Relaxed structures from a DFT study of Pt on Si's site at the 90° Shockley partial in Si (Fd-3m)

They can include metastable forms and reference structures, such as a clean host or a free molecule. Learned potentials proposed many of the starting structures, and made any amorphous part.

The defect in the dipole's cell (PtSi575, charge +1, net moment 1 μB), relaxed in r2SCAN:
576
Lattice="18.8602 -18.9094 0.0129 21.0645 18.9094 -0.0214 0 0 15.3992" pbc="T T T"
Si 19.639 -16.152 0.021
Si 21.828 -15.353 0.019
Si 15.073 -12.993 0.018
Si 21.731 -12.997 0.012
Si 17.294 -12.2 0.017
Si 23.917 -12.175 0.008
Si 10.549 -9.862 0.02
Si 17.26 -9.835 0.012
Si 19.486 -9.053 0.008
Si 19.515 -6.692 0.008
Si 8.258 -5.884 0.011
Si 15.069 -5.894 0.004
Si 21.744 -5.904 0.001
Si 34.796 -3.627 -0.005
Si 15.17 -3.528 0.002
Si 21.856 -3.545 0.005
Si 3.678 -2.759 0.023
Si 17.445 -2.754 0.002
Si 17.74 -0.405 0.011
Si 1.083 0.395 0.034
Si 20.261 2.748 0.004
Si 34.021 2.713 0.02
Si 7.339 2.789 0
Si 13.745 2.897 0.013
Si 22.511 3.542 0.005
Si 15.954 3.607 0.005
Si 36.23 3.553 0.009
Si 29.363 5.833 0.027
Si 16.015 5.943 0.008
Si 22.618 5.901 0.005
Si 31.611 6.646 0.004
Si 18.225 6.711 0.003
Si 24.863 6.673 0.009
Si 24.893 9.042 0.006
Si 18.246 9.058 0.006
Si 13.845 9.828 0.025
Si 20.454 9.848 0.001
Si 27.127 9.828 0.017
Si 20.419 12.204 0
Si 27.102 12.204 0.004
Si 16.014 12.946 -0.006
Si 22.629 12.993 -0.002
Si 22.534 15.352 -0.003
Si 18.097 16.136 -0.007
Si 3.348 -0.4 0.083
Si 7.63 0.426 0.072
Si 29.335 3.436 0.052
Si 13.821 12.162 0.061
Si 30.611 -2.748 0.251
Si 13.35 0.614 0.26
Si 31.198 -0.533 0.706
Si 11.137 0.616 1.252
Si 33.385 -0.574 1.698
Si 11.72 -3.423 1.805
Si 10.578 2.867 1.757
Si 16.326 -16.143 1.947
Si 18.527 -15.344 1.947
Si 18.423 -12.987 1.94
Si 25.022 -12.961 1.92
Si 13.9 -12.25 1.941
Si 20.63 -12.199 1.936
Si 13.893 -9.858 1.931
Si 20.595 -9.842 1.93
Si 27.182 -9.82 1.9
Si 16.133 -9.06 1.939
Si 29.391 -9.07 1.902
Si 9.43 -9.04 1.946
Si 22.804 -9.045 1.93
Si 16.165 -6.684 1.939
Si 22.831 -6.693 1.925
Si 29.376 -6.729 1.893
Si 9.434 -6.636 1.932
Si 18.413 -5.906 1.934
Si 25.051 -5.917 1.915
Si 11.686 -5.822 1.869
Si 25.205 -3.569 1.881
Si 18.521 -3.543 1.937
Si 33.764 -2.872 1.945
Si 20.774 -2.751 1.925
Si 27.45 -2.781 1.906
Si 14.058 -2.699 1.906
Si 21.049 -0.4 1.911
Si 27.651 -0.417 1.872
Si 23.321 0.388 1.861
Si 37.714 0.405 1.922
Si 23.623 2.738 1.917
Si 4.075 2.759 1.935
Si 16.967 2.758 1.935
Si 32.743 3.394 1.939
Si 19.194 3.547 1.932
Si 25.918 3.485 1.916
Si 6.227 3.606 1.904
Si 12.711 3.731 1.918
Si 32.725 5.807 1.926
Si 19.297 5.902 1.929
Si 25.991 5.864 1.923
Si 12.734 6.039 1.925
Si 14.949 6.741 1.933
Si 21.521 6.696 1.929
Si 8.342 6.764 1.857
Si 28.266 9.03 1.941
Si 14.951 9.069 1.945
Si 21.554 9.056 1.929
Si 17.15 9.849 1.93
Si 23.78 9.842 1.928
Si 17.113 12.193 1.93
Si 23.754 12.208 1.927
Si 19.306 12.989 1.926
Si 25.977 13.007 1.929
Si 19.205 15.34 1.92
Si 21.393 16.141 1.92
Si 21.083 18.501 1.931
Si 31.579 -5.991 2.01
Si 4.832 -3.536 1.952
Si 7.056 -2.708 1.957
Si 14.531 -0.371 2.007
Si 4.48 0.412 2.003
Si 16.749 0.403 1.959
Si 30.393 2.67 2.041
Si 28.251 6.631 1.965
Si 31.593 -3.668 2.138
Si 6.792 -0.341 2.107
Si 29.826 0.367 2.35
Si 11.235 -0.342 3.461
Si 34.28 0.356 3.71
Si 9.468 3.682 3.692
Si 26.087 -9.073 3.833
Si 12.776 -9.029 3.848
Si 26.091 -6.745 3.841
Si 12.791 -6.629 3.825
Si 28.302 -6.036 3.838
Si 21.746 -5.905 3.848
Si 21.876 -3.552 3.83
Si 24.118 -2.763 3.818
Si 10.659 -2.648 3.753
Si 24.309 -0.409 3.814
Si 36.581 -0.411 3.801
Si 26.527 0.356 3.777
Si 33.994 2.717 3.841
Si 13.686 2.785 3.824
Si 22.525 3.538 3.843
Si 36.217 3.54 3.843
Si 22.629 5.902 3.848
Si 9.449 6.007 3.759
Si 24.876 6.679 3.846
Si 11.636 6.784 3.838
Si 11.63 9.111 3.841
Si 24.91 9.056 3.848
Si 27.144 12.251 3.85
Si 22.618 12.982 3.85
Si 22.516 15.339 3.845
Si 18.111 16.149 3.847
Si 19.648 -16.146 3.872
Si 21.833 -15.344 3.871
Si 15.068 -13.005 3.862
Si 21.733 -12.993 3.861
Si 17.291 -12.21 3.863
Si 23.925 -12.197 3.855
Si 10.547 -9.868 3.866
Si 23.888 -9.853 3.851
Si 17.262 -9.845 3.858
Si 19.488 -9.059 3.855
Si 19.52 -6.699 3.851
Si 15.053 -5.868 3.862
Si 8.32 -5.804 3.866
Si 28.358 -3.731 3.855
Si 34.82 -3.609 3.896
Si 15.129 -3.491 3.867
Si 8.309 -3.389 3.856
Si 3.652 -2.769 3.867
Si 17.424 -2.741 3.862
Si 3.335 -0.407 3.873
Si 17.726 -0.391 3.919
Si 1.105 0.404 3.851
Si 13.432 0.427 3.899
Si 19.998 0.397 3.869
Si 20.274 2.749 3.853
Si 26.996 2.693 3.873
Si 7.295 2.891 3.855
Si 15.902 3.556 3.855
Si 29.357 5.828 3.922
Si 15.992 5.908 3.857
Si 31.61 6.638 3.86
Si 18.208 6.689 3.852
Si 18.235 9.04 3.851
Si 13.85 9.824 3.872
Si 20.444 9.837 3.853
Si 27.149 9.859 3.858
Si 13.829 12.148 3.903
Si 20.41 12.194 3.851
Si 16.012 12.959 3.862
Si 29.327 3.43 3.99
Si 30.477 -2.853 4.058
Si 7.704 0.601 4.123
Si 29.916 -0.603 4.555
Si 9.908 0.606 5.122
Si 27.701 -0.611 5.535
Si 10.446 2.851 5.624
Si 11.71 -3.433 5.738
Si 33.419 -0.425 5.729
Si 37.708 0.399 5.718
Si 12.657 3.59 5.747
Si 8.355 6.745 5.709
Si 16.303 -16.152 5.793
Si 18.51 -15.355 5.796
Si 18.413 -12.997 5.791
Si 25.022 -12.948 5.792
Si 13.942 -12.203 5.787
Si 20.622 -12.208 5.787
Si 20.585 -9.853 5.783
Si 13.915 -9.827 5.772
Si 27.192 -9.832 5.752
Si 22.793 -9.062 5.774
Si 29.396 -9.065 5.784
Si 9.428 -9.047 5.792
Si 16.15 -9.045 5.78
Si 16.18 -6.678 5.775
Si 22.814 -6.715 5.774
Si 29.396 -6.743 5.787
Si 9.432 -6.646 5.787
Si 31.598 -5.998 5.843
Si 18.426 -5.904 5.775
Si 25.025 -5.948 5.765
Si 11.68 -5.831 5.763
Si 4.814 -3.554 5.784
Si 25.099 -3.613 5.763
Si 18.545 -3.546 5.769
Si 27.302 -2.891 5.758
Si 20.802 -2.752 5.762
Si 33.709 -2.787 5.797
Si 7.024 -2.711 5.772
Si 14.019 -2.693 5.815
Si 21.072 -0.402 5.784
Si 4.318 0.405 5.824
Si 16.591 0.41 5.843
Si 23.312 0.397 5.766
Si 23.604 2.748 5.777
Si 4.079 2.77 5.783
Si 16.955 2.752 5.782
Si 19.19 3.54 5.775
Si 25.878 3.517 5.781
Si 32.863 3.516 5.797
Si 6.236 3.627 5.799
Si 12.7 5.938 5.751
Si 19.295 5.899 5.777
Si 25.976 5.886 5.78
Si 32.786 5.887 5.781
Si 14.913 6.7 5.78
Si 21.523 6.686 5.775
Si 28.229 6.665 5.816
Si 14.932 9.04 5.795
Si 21.553 9.047 5.776
Si 28.257 9.05 5.791
Si 17.141 9.818 5.776
Si 23.78 9.828 5.777
Si 17.114 12.159 5.774
Si 23.748 12.195 5.773
Si 19.301 12.987 5.774
Si 25.969 12.991 5.773
Si 19.214 15.344 5.775
Si 21.403 16.145 5.773
Si 21.109 18.509 5.751
Si 31.588 -3.677 5.924
Si 6.527 -0.376 5.883
Si 14.268 -0.332 5.944
Si 30.641 2.687 5.899
Si 31.238 0.382 6.197
Si 9.814 -0.374 7.308
Si 26.775 0.33 7.55
Si 10.408 -2.682 7.595
Si 24.456 -0.413 7.639
Si 34.521 0.374 7.617
Si 9.464 3.673 7.583
Si 9.441 5.995 7.635
Si 19.641 -16.151 7.721
Si 21.829 -15.35 7.719
Si 15.072 -12.994 7.717
Si 21.737 -12.993 7.712
Si 17.293 -12.201 7.717
Si 23.922 -12.165 7.708
Si 10.548 -9.862 7.719
Si 17.26 -9.836 7.711
Si 23.896 -9.823 7.702
Si 12.784 -9.05 7.698
Si 19.485 -9.052 7.707
Si 26.103 -9.043 7.676
Si 12.813 -6.665 7.674
Si 19.516 -6.692 7.705
Si 26.125 -6.704 7.688
Si 8.257 -5.884 7.711
Si 15.069 -5.893 7.702
Si 21.744 -5.904 7.699
Si 28.336 -5.936 7.705
Si 28.393 -3.594 7.718
Si 34.808 -3.632 7.698
Si 8.184 -3.511 7.699
Si 15.174 -3.528 7.699
Si 21.856 -3.545 7.699
Si 3.675 -2.76 7.725
Si 17.451 -2.754 7.696
Si 24.091 -2.755 7.686
Si 17.744 -0.405 7.709
Si 36.729 -0.41 7.672
Si 1.085 0.396 7.737
Si 19.984 0.397 7.69
Si 20.262 2.746 7.704
Si 27.029 2.69 7.672
Si 34.019 2.708 7.723
Si 7.34 2.788 7.699
Si 13.743 2.9 7.71
Si 22.513 3.538 7.704
Si 15.953 3.609 7.704
Si 36.228 3.551 7.71
Si 29.363 5.83 7.728
Si 16.013 5.946 7.707
Si 22.619 5.897 7.704
Si 31.61 6.646 7.704
Si 11.644 6.739 7.675
Si 18.224 6.712 7.702
Si 24.865 6.664 7.711
Si 24.894 9.036 7.707
Si 11.643 9.06 7.68
Si 18.244 9.059 7.706
Si 13.846 9.827 7.723
Si 20.452 9.848 7.701
Si 27.127 9.826 7.718
Si 20.416 12.204 7.7
Si 27.101 12.203 7.704
Si 16.017 12.943 7.692
Si 22.626 12.992 7.699
Si 22.53 15.351 7.701
Si 18.104 16.135 7.699
Si 3.349 -0.4 7.784
Si 7.631 0.425 7.771
Si 29.336 3.432 7.755
Si 13.823 12.159 7.758
Si 30.598 -2.847 7.874
Si 13.35 0.616 7.958
Si 31.139 -0.605 8.379
Si 11.137 0.615 8.951
Si 33.343 -0.603 9.376
Si 11.722 -3.423 9.504
Si 10.579 2.866 9.456
Si 16.325 -16.146 9.647
Si 18.525 -15.345 9.646
Si 18.421 -12.989 9.638
Si 25.022 -12.964 9.618
Si 13.897 -12.253 9.64
Si 20.628 -12.2 9.634
Si 13.891 -9.861 9.63
Si 20.593 -9.845 9.628
Si 27.184 -9.828 9.596
Si 16.131 -9.061 9.637
Si 29.401 -9.103 9.614
Si 9.43 -9.04 9.646
Si 22.801 -9.047 9.626
Si 29.4 -6.786 9.61
Si 16.163 -6.685 9.637
Si 22.827 -6.697 9.622
Si 9.434 -6.636 9.631
Si 18.409 -5.907 9.63
Si 25.042 -5.918 9.61
Si 11.686 -5.822 9.569
Si 25.138 -3.567 9.614
Si 18.52 -3.543 9.635
Si 33.744 -2.894 9.641
Si 20.772 -2.751 9.621
Si 27.348 -2.788 9.637
Si 14.061 -2.698 9.603
Si 21.05 -0.401 9.612
Si 27.617 -0.436 9.594
Si 23.322 0.386 9.564
Si 37.71 0.403 9.623
Si 23.623 2.735 9.62
Si 4.075 2.757 9.633
Si 16.967 2.758 9.633
Si 32.735 3.386 9.638
Si 19.194 3.546 9.63
Si 25.92 3.471 9.626
Si 6.226 3.603 9.602
Si 12.712 3.73 9.617
Si 32.721 5.802 9.625
Si 19.296 5.902 9.628
Si 25.993 5.855 9.63
Si 12.734 6.038 9.624
Si 14.947 6.743 9.634
Si 21.521 6.694 9.628
Si 8.34 6.76 9.555
Si 28.266 9.028 9.641
Si 14.949 9.072 9.647
Si 21.553 9.055 9.628
Si 23.779 9.841 9.628
Si 17.149 9.85 9.631
Si 17.109 12.193 9.633
Si 23.753 12.207 9.626
Si 19.302 12.988 9.628
Si 25.976 13.006 9.629
Si 19.197 15.338 9.63
Si 21.387 16.14 9.626
Si 21.081 18.501 9.631
Si 31.587 -6.011 9.721
Si 4.832 -3.537 9.652
Si 7.056 -2.708 9.657
Si 14.532 -0.369 9.705
Si 4.481 0.411 9.702
Si 16.75 0.403 9.657
Si 30.386 2.644 9.741
Si 28.251 6.628 9.665
Si 31.572 -3.687 9.804
Si 6.793 -0.342 9.806
Si 29.81 0.337 10.043
Si 11.236 -0.341 11.16
Si 34.254 0.339 11.391
Si 9.468 3.678 11.391
Si 23.883 -9.859 11.546
Si 26.082 -9.082 11.525
Si 12.775 -9.03 11.547
Si 26.083 -6.756 11.531
Si 19.511 -6.704 11.549
Si 12.791 -6.63 11.524
Si 28.298 -6.059 11.526
Si 21.733 -5.91 11.542
Si 28.33 -3.753 11.537
Si 21.843 -3.557 11.546
Si 24.07 -2.763 11.529
Si 10.66 -2.648 11.452
Si 24.297 -0.412 11.528
Si 36.565 -0.416 11.493
Si 26.522 0.332 11.5
Si 1.105 0.403 11.549
Si 33.988 2.705 11.536
Si 13.686 2.785 11.524
Si 22.524 3.538 11.544
Si 36.212 3.533 11.541
Si 22.629 5.902 11.548
Si 9.449 6.003 11.457
Si 24.876 6.679 11.546
Si 11.64 6.769 11.546
Si 11.636 9.089 11.546
Si 24.91 9.056 11.548
Si 27.145 12.251 11.549
Si 22.618 12.982 11.549
Si 22.516 15.339 11.545
Si 19.647 -16.148 11.571
Si 21.832 -15.346 11.569
Si 15.064 -13.01 11.56
Si 21.731 -12.996 11.559
Si 17.287 -12.214 11.561
Si 23.923 -12.201 11.551
Si 10.547 -9.87 11.565
Si 17.258 -9.849 11.557
Si 19.483 -9.063 11.553
Si 15.053 -5.868 11.561
Si 8.321 -5.804 11.565
Si 34.785 -3.611 11.605
Si 15.129 -3.49 11.566
Si 8.31 -3.389 11.554
Si 3.653 -2.769 11.567
Si 17.424 -2.741 11.562
Si 3.336 -0.408 11.571
Si 17.725 -0.391 11.618
Si 13.433 0.427 11.598
Si 19.996 0.397 11.569
Si 20.273 2.748 11.552
Si 26.996 2.674 11.593
Si 7.295 2.889 11.554
Si 15.902 3.556 11.554
Si 29.356 5.822 11.62
Si 15.992 5.908 11.557
Si 31.609 6.635 11.559
Si 18.207 6.689 11.552
Si 18.234 9.04 11.552
Si 13.849 9.823 11.581
Si 20.443 9.837 11.553
Si 27.149 9.859 11.558
Si 13.827 12.148 11.619
Si 20.409 12.193 11.551
Si 16.008 12.958 11.569
Si 18.085 16.145 11.556
Si 30.453 -2.872 11.736
Si 29.326 3.423 11.687
Si 7.704 0.599 11.822
Si 29.907 -0.624 12.257
Si 9.909 0.606 12.822
Si 27.704 -0.681 13.266
Si 10.446 2.85 13.325
Si 27.185 -9.84 13.446
Si 24.997 -5.973 13.449
Si 11.711 -3.433 13.437
Si 33.414 -0.424 13.428
Si 37.703 0.397 13.408
Si 8.353 6.737 13.406
Si 21.105 18.509 13.445
Si 16.3 -16.154 13.49
Si 18.508 -15.358 13.494
Si 18.409 -13 13.489
Si 25.018 -12.951 13.49
Si 13.942 -12.204 13.486
Si 20.618 -12.214 13.485
Si 20.577 -9.86 13.481
Si 13.914 -9.828 13.471
Si 22.784 -9.074 13.47
Si 29.39 -9.084 13.484
Si 9.429 -9.047 13.492
Si 16.15 -9.046 13.48
Si 29.385 -6.756 13.471
Si 16.178 -6.679 13.476
Si 22.789 -6.73 13.468
Si 9.433 -6.645 13.487
Si 18.424 -5.905 13.476
Si 11.68 -5.831 13.463
Si 4.817 -3.553 13.482
Si 25.056 -3.644 13.468
Si 18.534 -3.546 13.476
Si 27.27 -2.987 13.457
Si 20.786 -2.751 13.475
Si 33.654 -2.79 13.515
Si 7.027 -2.71 13.471
Si 14.019 -2.694 13.515
Si 21.065 -0.402 13.488
Si 4.318 0.405 13.523
Si 16.59 0.409 13.542
Si 23.303 0.401 13.472
Si 4.078 2.769 13.482
Si 16.955 2.751 13.482
Si 23.601 2.751 13.479
Si 19.19 3.54 13.474
Si 25.876 3.522 13.482
Si 32.863 3.513 13.492
Si 6.235 3.624 13.497
Si 12.658 3.585 13.451
Si 12.702 5.931 13.458
Si 19.295 5.899 13.476
Si 25.975 5.89 13.481
Si 32.785 5.886 13.479
Si 14.914 6.698 13.483
Si 21.523 6.687 13.474
Si 28.229 6.665 13.514
Si 14.934 9.038 13.499
Si 21.554 9.047 13.475
Si 28.257 9.05 13.49
Si 17.141 9.819 13.478
Si 23.78 9.83 13.474
Si 17.115 12.161 13.477
Si 23.749 12.196 13.471
Si 19.301 12.987 13.475
Si 25.97 12.992 13.472
Si 19.21 15.344 13.472
Si 21.4 16.145 13.47
Si 31.582 -5.995 13.558
Si 31.5 -3.675 13.644
Si 6.527 -0.375 13.583
Si 14.268 -0.332 13.644
Si 30.639 2.689 13.594
Si 31.237 0.385 13.888
Si 9.814 -0.374 15.008
Si 26.776 0.325 15.241
Si 28.257 -5.945 15.349
Si 10.409 -2.682 15.295
Si 24.455 -0.414 15.338
Si 34.532 0.38 15.307
Si 9.464 3.674 15.284
Si 9.44 5.997 15.336
Si 23.88 -9.835 15.4
Si 12.785 -9.05 15.398
Si 26.091 -9.075 15.373
Si 12.813 -6.665 15.374
Si 26.074 -6.737 15.376
Pt 28.469 -3.614 15.381
Si 8.185 -3.51 15.399
Si 24.094 -2.756 15.392
Si 36.736 -0.407 15.366
Si 19.979 0.399 15.392
Si 27.029 2.689 15.366
Si 11.643 6.741 15.378
Si 11.639 9.066 15.383
